Relaxed surfaces of Fe4Sb5Te3 (P1)

Miller indices refer to the conventional cell with roughly a = 6.5 Å, b = 6.4 Å, c = 6.6 Å, alpha = 90.0°, beta = 116.9°, gamma = 90.0°. A slab's termination, or an adsorbate's site, needn't be the most stable one. Unless it was free, the lattice is the bulk crystal's, which may come from another functional.

A (100) slab (8 Fe, 10 Sb and 6 Te atoms, net moment 0.1 μB), relaxed in r2SCAN with the first 12 atoms held:
24
Lattice="6.4593 0 0 0.027 6.5678 0 0 0 24.514" pbc="T T F"
Sb 5.498 1.324 10.094
Sb 4.194 4.606 10.113
Fe 3.232 2.291 10.755
Fe 0.026 5.58 10.771
Te 0.906 3.198 11.347
Te 2.37 6.502 11.356
Sb 4.163 2.719 13.158
Te 5.597 6.009 13.175
Fe 3.234 0.344 13.744
Fe 0.027 3.644 13.739
Sb 0.977 1.336 14.39
Sb 2.34 4.555 14.358
Te 5.542 3.25 6.938
Sb 4.106 6.512 7.104
Fe 6.375 0.954 7.753
Fe 3.3 4.187 7.795
Sb 2.326 1.871 8.235
Sb 0.9 5.185 8.178
Sb 4.123 0.77 16.233
Sb 5.59 4.036 16.232
Fe 0.09 1.717 16.736
Fe 3.157 5.015 16.718
Te 2.359 2.684 17.53
Te 0.878 5.964 17.536

A (100) slab (8 Fe, 10 Sb and 6 Te atoms, net moment 0.1 μB), relaxed in r2SCAN with the first 12 atoms held:
24
Lattice="6.4593 0 0 0.027 6.5678 0 0 0 24.5937" pbc="T T F"
Sb 4.136 0.08 10.204
Te 5.571 3.369 10.221
Fe 6.46 1.005 10.785
Fe 3.234 4.272 10.791
Sb 2.314 1.915 11.405
Sb 0.978 5.265 11.436
Sb 5.498 1.324 13.158
Sb 4.194 4.606 13.177
Fe 3.232 2.291 13.819
Fe 0.026 5.58 13.835
Te 0.906 3.198 14.411
Te 2.37 6.502 14.42
Sb 5.485 5.15 7.039
Sb 4.19 1.861 7.107
Fe 3.28 6.179 7.844
Fe 6.396 2.918 7.872
Te 0.819 0.521 8.227
Te 2.365 3.8 8.218
Sb 4.066 2.785 16.326
Te 5.682 6.087 16.399
Fe 3.225 0.355 16.782
Fe 0.107 3.651 16.8
Sb 1.074 1.382 17.681
Sb 2.375 4.658 17.657

A (001) slab (8 Fe, 10 Sb and 6 Te atoms, net moment 0.8 μB), relaxed in r2SCAN with the first 12 atoms held:
24
Lattice="6.4593 0 0 0.0266 6.5713 0 0 0 24.5576" pbc="T T F"
Sb 0.977 5.252 10.1
Te 2.343 1.911 10.166
Fe 3.234 4.262 10.75
Fe 6.458 1.004 10.775
Te 5.57 3.378 11.348
Sb 4.167 0.01 11.403
Te 0.879 0.575 13.188
Sb 2.313 3.878 13.155
Fe 6.459 2.945 13.74
Fe 3.232 6.24 13.781
Sb 4.136 2.041 14.353
Sb 5.498 5.246 14.4
Te 0.86 3.255 6.869
Sb 2.341 6.548 6.916
Fe 0.093 5.55 7.739
Fe 3.13 2.313 7.78
Sb 5.58 1.327 8.179
Sb 4.091 4.724 8.217
Sb 0.86 2.576 16.263
Te 2.362 5.771 16.329
Fe 3.29 1.563 16.714
Fe 6.408 4.92 16.727
Te 5.574 0.617 17.54
Sb 4.213 3.845 17.456
